Relaxed structures: amorphous Ta73Al21W6 oxide

A learned potential made each cell by melting and quenching, and DFT then relaxed it at 0 K.

A cell of the glass, with its volume free (Al6O70Ta22W2), relaxed in r2SCAN+rVV10:
100
Lattice="11.1247 0 0 0 11.1247 0 0 0 11.1247" pbc="T T T"
Ta 10.496 1.29 0.15
O 4.331 5.308 0.104
O 0.536 5.992 0.198
O 5.831 8.46 0.32
O 7.505 5.656 0.386
Ta 7.891 3.672 0.467
O 8.799 1.998 0.552
Ta 5.826 6.55 0.589
O 0.739 2.392 0.854
Ta 0.593 7.825 0.98
O 2.564 7.192 1.052
O 9.791 7.597 1.158
O 3.758 2.795 1.287
O 7.713 9.932 1.412
O 6 0.637 1.496
Al 5.802 9.952 1.456
O 4.011 10.161 1.476
O 9.319 4.517 1.593
O 1.226 9.555 1.618
O 10.18 0.352 1.916
O 2.232 4.814 1.998
Ta 5.435 2.271 2.075
Ta 8.861 6.262 2.089
O 6.843 3.535 2.24
O 4.76 6.437 2.233
Ta 1.841 2.911 2.347
O 7.067 6.782 2.466
O 2.239 1.019 2.623
Ta 2.62 10.289 2.676
W 8.776 10.602 2.67
Ta 2.874 6.493 2.94
O 0.873 7.258 2.948
O 5.819 9.292 3.137
O 0.189 3.018 3.436
O 3.362 8.319 3.401
O 9.483 9.25 3.453
Al 5.878 5.976 3.659
O 9.7 6.516 3.739
O 4.849 2.049 3.816
O 7.787 0.332 3.949
O 4.223 5.193 4.089
O 2.417 3.185 4.268
O 1.556 9.931 4.306
O 4.009 10.747 4.402
O 7.197 5.131 4.519
O 1.926 6.004 4.646
W 4.951 8.941 4.682
O 10.545 0.87 4.828
Ta 0.14 7.023 4.813
O 5.546 7.259 4.832
Ta 0.618 2.499 5.243
O 1.795 1.082 5.649
Ta 4.3 1.22 5.555
Ta 3.228 4.523 5.602
O 10.839 8.686 5.553
Ta 0.393 10.601 5.553
Al 7.267 11.107 5.592
O 6.2 9.679 5.787
O 10.326 5.665 5.92
O 3.472 8.575 5.944
O 6.067 1.149 6.04
Ta 8.015 5.556 6.117
O 4.074 3.012 6.288
O 1.45 4.101 6.381
O 8.419 7.458 6.37
O 8.607 10.582 6.584
O 10.602 2.642 6.792
O 1.196 6.936 6.849
O 3.748 5.804 6.926
O 8.447 3.974 7.035
Al 0.467 5.368 7.141
O 6.547 5.805 7.146
O 3.755 0.272 7.189
O 0.401 10.709 7.437
Ta 2.903 7.713 7.506
Ta 8.552 8.937 7.494
O 4.71 7.767 8.143
Al 5.189 5.948 8.217
Ta 9.727 3.4 8.368
O 2.343 9.287 8.412
O 10.099 8.783 8.473
O 10.853 4.84 8.604
O 7.224 8.947 8.748
O 4.881 4.299 8.823
Ta 3.454 11.079 9
O 2.551 6.537 9.224
Ta 0.459 9.908 9.206
O 10.402 2.032 9.523
Al 5.705 8.488 9.512
O 4.096 1.617 9.627
O 4.763 9.99 9.654
O 8.42 3.786 9.764
O 5.891 6.657 9.782
O 1.735 0.143 9.863
Ta 4.32 3.375 10.284
O 2.427 3.853 10.268
O 0.808 8.437 10.347
O 10.376 10.693 10.456
Ta 2.317 5.65 10.828
O 6.064 3.043 11.114

A cell of the glass, with its volume free (Al6O70Ta22W2), relaxed in r2SCAN+rVV10:
100
Lattice="11.0656 0 0 0 11.0656 0 0 0 11.0656" pbc="T T T"
O 2.079 6.287 0.15
O 8.446 10.246 0.221
O 6.024 2.673 0.402
Ta 7.939 2.82 0.837
O 4.373 7.602 0.844
O 0.209 9.942 1.036
Ta 0.653 2.547 1.094
O 9.907 2.938 1.14
Ta 4.543 9.573 1.247
O 6.623 8.912 1.437
O 7.91 1.134 1.642
Ta 2.621 6.945 1.751
O 0.535 7.376 1.901
O 2.62 8.865 1.867
Al 1.65 10.527 2.067
O 3.421 11.055 2.138
O 1.002 1.123 2.193
O 1.699 3.768 2.154
Ta 7.756 10.405 2.199
O 5.784 10.99 2.165
O 3.936 5.516 2.268
O 9.105 8.896 2.321
O 7.716 3.667 2.623
W 10.749 8.536 2.939
O 3.954 2.575 3.173
O 4.789 8.812 3.257
Ta 3.1 4.297 3.413
Ta 4.662 0.878 3.481
O 10.17 5.184 3.482
O 1.974 6.117 3.518
O 0.794 9.807 3.537
O 8.854 0.143 3.695
O 6.36 6.714 3.846
Ta 8.754 4.144 4.1
O 7.184 9.56 4.061
O 6.346 1.238 4.361
O 10.453 7.521 4.382
W 5.919 8.211 4.528
Ta 0.473 5.788 4.797
O 9.692 2.745 4.904
O 1.682 4.086 5.016
O 4.058 11.033 4.976
O 4.105 4.417 5.083
Ta 7.792 0.212 5.25
O 7.826 4.902 5.49
O 4.646 7.977 5.885
O 1.212 7.039 6
O 7.397 7.69 6.147
O 10.591 4.899 6.154
O 6.324 10.381 6.239
O 3.933 2.047 6.416
O 9.066 10.165 6.398
O 7.952 1.548 6.589
Ta 3.08 3.757 6.566
O 10.884 1.148 6.702
Ta 10.562 2.964 6.689
Ta 4.826 0.334 6.836
Al 7.379 6.005 6.773
O 5.713 5.787 7.184
Al 8.341 8.74 7.182
O 3.08 5.521 7.309
Al 10.553 10.646 7.33
O 0.945 9.677 7.373
O 1.315 3.171 7.54
Ta 4.297 6.948 7.476
O 9.895 7.999 7.566
Ta 0.663 7.671 7.699
O 4.05 10.107 7.866
O 9.306 3.18 8.009
O 2.646 8.029 8.111
O 5.921 1.136 8.227
O 8.292 5.911 8.308
Ta 7.564 2.204 8.408
O 3.615 3.361 8.517
O 2.171 0.623 8.559
O 0.729 6.098 8.671
O 7.485 9.168 8.655
O 6.407 3.616 8.756
Ta 2.444 9.816 8.961
O 10.087 10.695 9.051
O 4.91 7.473 9.156
Ta 2.041 2.326 9.374
O 0.773 8.744 9.689
O 8.191 1.849 10.102
Ta 4.953 3.326 10.068
Ta 8.604 6.062 10.126
Al 0.838 5.489 10.277
O 1.207 3.785 10.442
O 9.188 8.018 10.443
Ta 7.143 9.038 10.479
Ta 10.319 9.57 10.514
O 0.869 1.389 10.62
O 3.484 2.191 10.637
O 4.67 5.029 10.623
O 5.537 9.994 10.623
Al 5.173 6.671 10.664
O 6.913 7.048 10.703
O 3.125 9.902 10.669
O 10.271 5.652 10.803
O 7.867 4.561 10.956

A cell of the glass, with its volume free (Al7O71Ta23W), relaxed in r2SCAN+rVV10:
102
Lattice="11.2567 0 0 0 11.2567 0 0 0 11.2567" pbc="T T T"
Al 0.775 1.523 0.049
O 6.636 1.491 0.123
Ta 2.972 6.908 0.173
Ta 2.643 9.908 0.178
Ta 8.461 4.302 0.297
O 2.597 5.08 0.383
Ta 6 8.181 0.44
O 1.391 11.199 0.472
O 6.601 9.911 0.644
O 8.808 6.115 0.684
O 4.671 6.72 1.03
O 6.725 4.661 1.232
Al 6.984 0.248 1.268
O 11.101 1.85 1.466
O 9.242 8.898 1.548
O 8.688 0.289 1.818
O 8.795 3.154 1.756
Ta 2.666 3.347 1.831
O 2.096 7.009 2.004
O 6.828 7.318 1.97
O 3.31 9.354 1.996
Ta 9.068 7.191 2.224
O 4.304 4.213 2.297
Ta 5.634 5.539 2.431
O 2.814 1.729 2.484
O 10.687 6.372 2.536
O 6.016 0.499 2.727
Ta 9.755 1.823 2.708
Al 9.294 10.153 2.813
O 1.406 4.263 2.865
Al 1.037 5.937 2.94
Ta 2.883 8.227 3.482
O 10.517 0.029 3.657
O 4.207 6.75 3.665
O 10.001 8.84 3.945
O 1.368 9.379 3.921
O 8.378 6.954 4.02
O 7.87 10.098 4.004
O 8.304 1.526 4.149
O 10.497 2.858 4.122
O 6.175 5.24 4.181
Ta 6.8 0.541 4.386
O 1.528 6.78 4.451
O 3.826 9.007 4.933
Ta 0.038 10.083 4.998
Al 4.765 5.775 5.091
Ta 8.319 8.473 5.116
O 6.442 8.344 5.295
O 3.761 4.392 5.449
O 5.935 1.86 5.451
O 10.477 5.301 5.519
Ta 10.317 3.387 5.905
O 0.189 8.327 6.117
O 6.164 10.748 6.105
O 0.976 3.465 6.182
O 8.372 3.616 6.155
Ta 0.531 6.463 6.159
O 9.588 9.815 6.218
O 1.203 10.721 6.424
O 4.631 6.84 6.484
Ta 5.029 8.901 6.463
O 3.572 1.831 6.617
O 10.369 1.482 6.666
Ta 2.77 3.552 6.787
O 8.611 7.626 6.839
Ta 5.206 1.03 7.028
O 2.044 5.805 6.983
O 4.037 10.593 7.129
O 6.762 5.583 7.607
O 3.178 8.318 7.658
Al 3.489 6.456 7.828
Ta 10.223 8.725 7.847
O 6.213 2.855 7.897
Ta 7.83 4.038 7.91
O 10.892 6.717 7.928
Ta 2.285 9.956 7.904
O 10.013 3.683 8.007
O 6.166 8.43 7.97
O 3.777 4.62 8.138
W 9.972 1.207 8.433
Ta 7.531 7.164 8.51
O 9.844 10.703 8.521
O 2.159 2.797 8.574
O 0.672 9.168 8.584
O 8.326 1.744 8.75
O 5.351 0.806 8.944
O 8.77 5.617 8.915
Al 10.524 5.065 9.109
O 8.999 8.283 9.197
O 0.988 5.014 9.472
O 3.281 6.436 9.616
O 2.796 10.6 9.583
O 11.13 1.506 9.787
Ta 2.611 4.161 9.777
Ta 5.929 2.364 9.903
O 7.362 3.772 9.981
O 6.752 7.247 10.289
O 4.447 3.287 10.426
O 10.056 4.17 10.637
O 4.247 8.683 10.946
O 1.658 8.395 11.135
O 1.992 2.775 11.25

A cell of the glass, with its volume free (Al6O70Ta22W2), relaxed in r2SCAN+rVV10:
100
Lattice="11.1301 0 0 0 11.1301 0 0 0 11.1301" pbc="T T T"
O 4.411 9.017 0.178
O 9.313 10.277 0.172
Ta 5.321 4.347 0.538
O 4.917 2.513 0.7
O 4.981 6.244 0.828
Ta 3.557 7.49 0.8
O 0.367 0.982 0.94
O 10.556 5.929 0.922
Ta 4.269 0.764 1.134
O 1.959 6.051 1.063
O 2.62 11.106 1.097
W 9.803 0.667 1.339
Ta 8.628 7.035 1.497
O 7.436 8.525 1.584
O 5.411 10.827 2.066
O 8.063 0.227 2.194
O 10.045 7.973 2.32
Al 1.311 11.125 2.29
O 9.546 2.108 2.393
Ta 0.655 5.457 2.449
O 5.347 4.372 2.507
O 7.664 5.919 2.616
O 3.556 7.991 2.564
O 10.662 10.542 2.618
O 1.445 3.787 2.732
O 3.602 1.824 2.772
Ta 6.92 9.785 2.922
Al 8.15 1.53 3.498
O 2.133 10.055 3.481
O 1.137 1.289 3.615
O 10.192 5.241 3.601
O 1.418 6.608 3.651
Al 10.035 9.074 3.715
O 7.483 3.13 3.842
Ta 6.643 4.762 3.812
O 5.605 8.853 3.86
Ta 2.536 2.737 3.99
Ta 3.649 9.168 4.115
O 8.345 9.467 4.061
O 6.679 0.594 4.176
O 2.976 4.52 4.714
O 9.421 1.262 4.777
O 10.066 7.63 4.968
O 5.52 5.129 5.245
O 10.791 9.911 5.166
O 4.381 10.643 5.206
Ta 0.276 0.552 5.256
O 7.88 5.681 5.336
O 3.058 7.897 5.284
O 4.045 2.173 5.395
Ta 9.806 5.728 5.386
Ta 2.244 6.084 5.428
Ta 5.546 0.916 5.64
O 1.531 2.413 5.724
O 0.546 5.513 5.912
O 9.604 3.883 6.149
O 1.815 11.066 6.293
O 7.119 2.103 6.355
Ta 8.998 2.199 6.479
Al 10.331 8.488 6.515
Al 6.419 5.841 6.622
O 6.532 7.654 6.58
O 10.606 1.072 6.889
O 6.539 10.82 6.858
Ta 2.827 2.062 7.18
O 2.671 6.325 7.213
O 9.753 6.801 7.336
O 9.043 9.435 7.307
O 0.685 8.816 7.351
Ta 7.11 9.093 7.504
O 4.627 1.161 7.625
O 5.113 5.557 7.828
O 2.995 3.696 7.902
O 7.545 5.428 8.022
Ta 1.373 10.398 8.095
O 8.998 2.344 8.402
O 1.879 1.195 8.506
Ta 3.533 5.511 8.716
O 5.57 9.493 8.7
Ta 5.955 0.469 8.902
O 2.876 9.747 8.857
Ta 8.799 6.323 8.979
O 7.881 8.127 9.061
O 10.893 10.541 9.184
O 7.753 10.742 9.151
O 6.704 2.16 9.349
O 1.453 5.795 9.498
Al 4.19 8.887 9.579
Ta 9.324 9.626 9.566
O 9.395 4.543 9.707
O 3.823 7.169 9.688
W 8.298 3.061 9.925
O 10.292 7.829 9.872
O 4.043 4.466 10.303
O 4.899 0.351 10.392
Ta 0.682 6.841 10.74
O 8.24 6.525 10.884
O 9.014 1.897 11.038
O 7.088 4.09 10.984
O 1.789 8.267 11.115

A cell of the glass, with its volume free (Al7O69Ta21W2), relaxed in r2SCAN+rVV10:
99
Lattice="11.319 0 0 0 11.319 0 0 0 11.319" pbc="T T T"
O 7.802 3.33 0.053
O 4.289 3.613 0.057
O 2.631 8.517 0.187
Ta 4.663 7.688 0.422
O 4.648 9.596 0.511
O 3.454 0.482 0.68
O 10.56 4.357 0.771
O 3.219 6.094 0.896
Ta 3.395 2.434 1.115
Al 8.865 4.002 1.262
O 8.574 5.746 1.471
O 11.121 11.199 1.501
Ta 10.296 6.484 1.593
Ta 5.433 11.168 1.598
O 0.914 6.311 1.788
O 5.634 6.998 1.883
O 2.619 3.725 2.24
O 10.088 8.296 2.226
O 6.504 9.707 2.162
O 4.909 1.837 2.259
O 7.052 0.742 2.354
O 6.191 4.2 2.397
O 8.601 2.969 2.628
Ta 2.537 5.638 2.844
Ta 10.929 9.886 2.789
O 4.012 10.469 2.906
Ta 6.855 2.463 3.016
O 2.908 7.598 3.063
Ta 6.07 5.824 3.348
O 1.251 9.56 3.525
O 4.254 5.412 3.646
O 10.247 5.89 3.579
Al 6.731 9.026 3.703
O 7.489 7.417 3.771
Ta 3.234 9.207 4.002
O 1.45 5.068 4.216
O 10.046 10.568 4.236
O 7.7 5.069 4.279
O 5.126 8.634 4.399
O 1.584 1.945 4.704
W 8.945 6.372 4.698
O 6.779 2.37 4.891
O 7.293 10.15 4.92
O 9.589 8.125 5.036
Al 1.4 3.657 5.236
O 5.793 6.32 5.347
O 2.882 10.566 5.411
O 3.184 7.923 5.782
Ta 1.763 0.616 5.971
Ta 10.283 9.654 6.017
O 11.173 3.596 6.081
W 4.892 7.618 6.202
O 2.752 3.841 6.307
O 9.283 5.736 6.314
O 0.079 11.215 6.365
O 8.243 0.807 6.574
Ta 7.105 10.557 6.709
Ta 7.074 2.306 6.806
O 0.145 8.577 6.905
O 5.828 9.053 6.871
O 5.437 3.291 7.067
O 5.795 0.593 7.188
O 8.822 9.647 7.199
O 2.533 1.428 7.421
O 8.426 3.549 7.401
Ta 10.384 4.315 7.578
Ta 3.671 3.076 7.736
O 4.978 6.772 7.776
O 11.243 5.884 7.902
Al 11.254 7.557 8.32
O 0.378 3.313 8.711
O 7.087 2.013 8.909
O 7.15 10.406 8.876
O 3.377 4.354 8.975
O 9.689 8.07 9.028
O 10.262 10.952 9.024
O 4.395 1.866 9.184
Ta 5.474 0.389 9.341
O 6.664 5.11 9.343
Al 5.638 6.502 9.349
O 1.284 7.676 9.402
Ta 8.918 9.708 9.385
O 9.606 4.246 9.543
O 4.089 10.501 9.499
Ta 7.783 3.665 9.573
O 4.09 6.491 10.171
O 6.13 7.718 10.524
Ta 0.255 3.487 10.595
Al 3.357 4.93 10.639
O 1.51 5.117 10.62
O 1.35 10.748 10.58
O 10.537 1.824 10.806
Ta 10.954 0.003 10.863
Al 3.075 10.312 10.995
O 6.032 0.431 11.145
Ta 1.463 7.026 11.122
O 10.87 7.222 11.25
O 9.409 10.068 11.168
O 1.716 2.552 11.298

A cell of the glass, with its volume free (Al6O70Ta22W2), relaxed in r2SCAN+rVV10:
100
Lattice="11.0295 0 0 0 11.0295 0 0 0 11.0295" pbc="T T T"
O 3.227 5.257 0.037
O 3.977 0.128 0.126
O 10.206 8.774 0.062
Ta 10.688 1.669 0.155
O 2.939 7.841 0.355
O 0.592 3.512 0.504
Ta 5.607 0.901 0.749
O 0.518 6.223 0.674
O 1.417 1.084 0.837
Ta 4.34 6.567 0.765
O 7.057 2.319 0.939
O 5.577 8.472 0.87
O 9.912 10.973 0.89
O 8.965 5.578 1.138
O 5.521 5.057 1.288
O 4.627 2.31 1.547
O 0.931 8.48 1.857
O 8.108 9.164 2.097
Ta 9.993 9.25 2.084
Ta 5.991 3.539 2.239
O 5.911 10.822 2.278
Ta 0.864 6.611 2.537
O 2.642 5.973 2.587
O 4.833 7.102 2.708
Ta 6.353 8.498 2.718
O 9.919 7.414 2.756
O 7.706 4.144 2.893
O 10.174 1.847 3.084
O 10.747 5.037 3.122
Ta 8.731 5.701 3.07
O 7.356 6.963 3.298
O 10.746 10.167 3.509
O 6.197 2.004 3.674
Al 4.051 5.806 3.711
O 4.953 4.282 3.768
Al 6.404 0.154 4.013
O 8.18 0.279 4.027
O 6.061 9.408 4.26
O 2.393 8.92 4.354
O 0.69 6.75 4.493
W 9.488 1.348 4.617
Al 1.112 10.095 4.59
O 1.815 4.231 4.68
O 3.66 2.34 4.858
O 1.56 0.659 5.015
O 9.082 5.24 4.967
Ta 0.092 4.88 5.209
O 3.601 6.5 5.223
Ta 5.434 2.679 5.302
O 8.39 2.583 5.374
O 10.934 2.884 5.389
Ta 1.867 2.436 5.488
Ta 2.139 7.552 5.635
O 5.986 0.731 5.705
O 6.414 4.184 5.9
O 0.465 9.083 5.922
O 8.433 9.082 5.915
O 10.061 0.183 6.009
Ta 8.214 4.186 6.645
O 1.11 5.922 6.635
O 4.397 9.861 6.66
W 9.854 9.401 6.798
O 10.116 4.681 7.051
O 5.043 2.259 7.221
O 2.263 2.774 7.236
O 10.07 7.638 7.443
O 2.561 8.044 7.355
Ta 5.209 0.223 7.515
O 5.309 7.101 7.648
O 7.494 5.547 7.707
Al 4.196 8.431 7.67
O 8.069 2.912 8.064
Ta 10.993 6.115 8.218
Al 3.68 2.744 8.324
O 4.395 4.421 8.432
O 9.658 10.066 8.535
O 6.501 10.317 8.461
O 3.586 0.789 8.56
Ta 5.8 5.588 8.654
O 0.927 7.408 9.285
O 4.399 9.063 9.28
O 0.832 4.816 9.422
O 9.522 5.795 9.46
O 0.466 1.343 9.59
O 5.96 1.586 9.824
O 7.883 8.45 9.754
Ta 7.537 2.636 9.91
O 6.788 4.341 9.919
O 8.847 1.006 10.041
O 2.846 2.696 9.954
Ta 6.083 8.937 10.065
O 1.642 9.981 10.063
O 5.508 6.775 10.206
Ta 2.401 0.726 10.254
Ta 8.861 10.104 10.267
Al 2.012 4.121 10.564
O 9.329 3.195 10.829
Ta 1.212 8.346 10.834
Ta 10.214 4.932 10.955
O 6.983 10.457 10.967
